Relaxed structures: In0.25Al0.1875Ga0.5625As/In0.375Al0.4375Ga0.1875As0.75P0.25 on GaAs(001)

Each layer is strained to the substrate's lattice, and an alloy is one quasirandom cell.

Bulk In0.375Al0.4375Ga0.1875As0.75P0.25, strained in its (001) plane (7 Al, 12 As, 3 Ga, 6 In and 4 P atoms), relaxed in r2SCAN+rVV10:
32
Lattice="7.9917 0 0 0 7.9917 0 0 0 11.7659" pbc="T T T"
In 0.008 0.007 0.751
In 3.994 0.048 0.793
Al 3.994 3.966 0.796
In 7.99 3.994 0.762
As 2.091 3.997 2.305
As 5.893 3.998 2.307
As 1.989 7.98 2.42
As 6.009 7.974 2.427
Ga 2.025 2.025 3.728
Al 5.969 2.028 3.726
Al 5.97 5.945 3.811
Ga 2.025 5.954 3.801
As 0.003 2.119 5.064
P 0.009 5.875 5.102
As 3.994 2.003 5.171
P 3.989 5.975 5.2
In 0 7.977 6.532
Al 3.988 7.96 6.54
Al 0.052 4.014 6.571
Al 3.951 4.017 6.579
P 1.998 3.929 7.943
As 6 3.927 7.929
As 2.097 0.069 8.049
As 5.884 0.074 8.045
Ga 2.03 2.072 9.439
Al 5.964 2.039 9.472
In 1.991 5.924 9.507
In 5.995 5.961 9.539
As 0.007 2.009 10.832
As 3.993 2.12 10.947
P 0.007 5.992 11.026
As 3.983 5.893 11.141

A superlattice of the two layers (15 Al, 42 As, 17 Ga, 16 In and 6 P atoms), relaxed in r2SCAN:
96
Lattice="7.9917 0 0 0 7.9917 0 0 0 35.2496" pbc="T T T"
Ga 4.019 4.067 0.74
Ga 7.977 4.073 0.699
In 4.026 7.924 0.747
In 7.963 7.92 0.703
As 1.98 4.113 2.099
As 6.023 4.027 2.192
As 1.985 7.874 2.299
As 6.009 7.985 2.405
In 1.969 2.053 3.674
Al 6.022 2.06 3.687
Ga 1.97 5.934 3.72
Al 6.015 5.949 3.719
As 4.089 2.106 5.14
As 3.993 5.884 5.085
As 7.9 2.004 5.242
As 7.988 5.975 5.183
Ga 4.004 4.008 6.621
Ga 7.981 4.003 6.625
In 4.007 7.977 6.616
Ga 7.981 7.974 6.638
As 1.994 3.993 8.021
As 5.995 3.998 8.036
As 1.91 0.002 8.145
As 6.084 7.984 8.166
Ga 1.975 2.044 9.502
Al 6.013 2.042 9.502
Ga 1.974 5.947 9.495
Ga 6.01 5.943 9.491
As 3.996 2.087 10.882
As 7.986 2.099 10.939
As 4.003 5.908 10.866
As 7.976 5.896 10.92
Ga 4.006 4.008 12.386
Ga 7.976 4.009 12.441
In 4.015 7.984 12.406
In 7.965 7.983 12.456
As 2.012 4.07 13.803
As 5.974 3.99 13.879
As 2.019 7.904 14.013
As 5.964 0.016 14.102
In 2.019 2.052 15.437
Al 5.966 2.057 15.419
Ga 2.022 5.93 15.387
Al 5.972 5.942 15.377
As 7.988 5.952 16.74
As 4.004 5.875 16.833
As 7.882 2.015 16.888
As 4.1 2.107 16.979
Al 4.013 4.039 18.431
In 4.026 7.942 18.422
In 7.969 7.932 18.423
In 7.971 4.036 18.476
As 2.112 4.027 19.947
As 5.87 4.051 19.992
As 2.003 7.95 20.038
As 5.997 7.936 20.107
Ga 2.042 2.018 21.334
Al 5.96 2.032 21.35
Al 5.97 5.95 21.518
Ga 2.032 5.958 21.463
As 0.011 2.121 22.671
As 3.994 2.004 22.803
P 0.022 5.878 22.768
P 3.982 5.978 22.873
In 0.002 0.002 24.168
Al 0.058 4.003 24.206
Al 3.949 4.009 24.224
Al 3.986 7.969 24.182
P 1.998 3.926 25.581
As 6.004 3.924 25.564
As 2.098 0.074 25.683
As 5.884 0.077 25.678
Al 5.965 2.036 27.103
Ga 2.033 2.072 27.066
In 1.994 5.929 27.139
In 5.994 5.963 27.174
As 0.012 1.999 28.448
As 3.991 2.122 28.571
P 0.01 6.007 28.656
As 3.981 5.897 28.782
In 0.004 3.988 30.122
In 0.022 0.02 30.156
In 3.985 0.064 30.191
Al 3.988 3.958 30.189
As 2.074 3.983 31.687
As 5.911 3.975 31.663
As 1.994 0.004 31.844
As 6.008 0.005 31.811
Al 5.986 2.042 33.129
Al 5.979 5.933 33.125
Ga 2.005 2.049 33.161
Ga 2.016 5.935 33.178
P 7.969 5.885 34.441
As 7.981 2.103 34.526
P 4.024 5.895 34.488
As 4.007 2.091 34.557
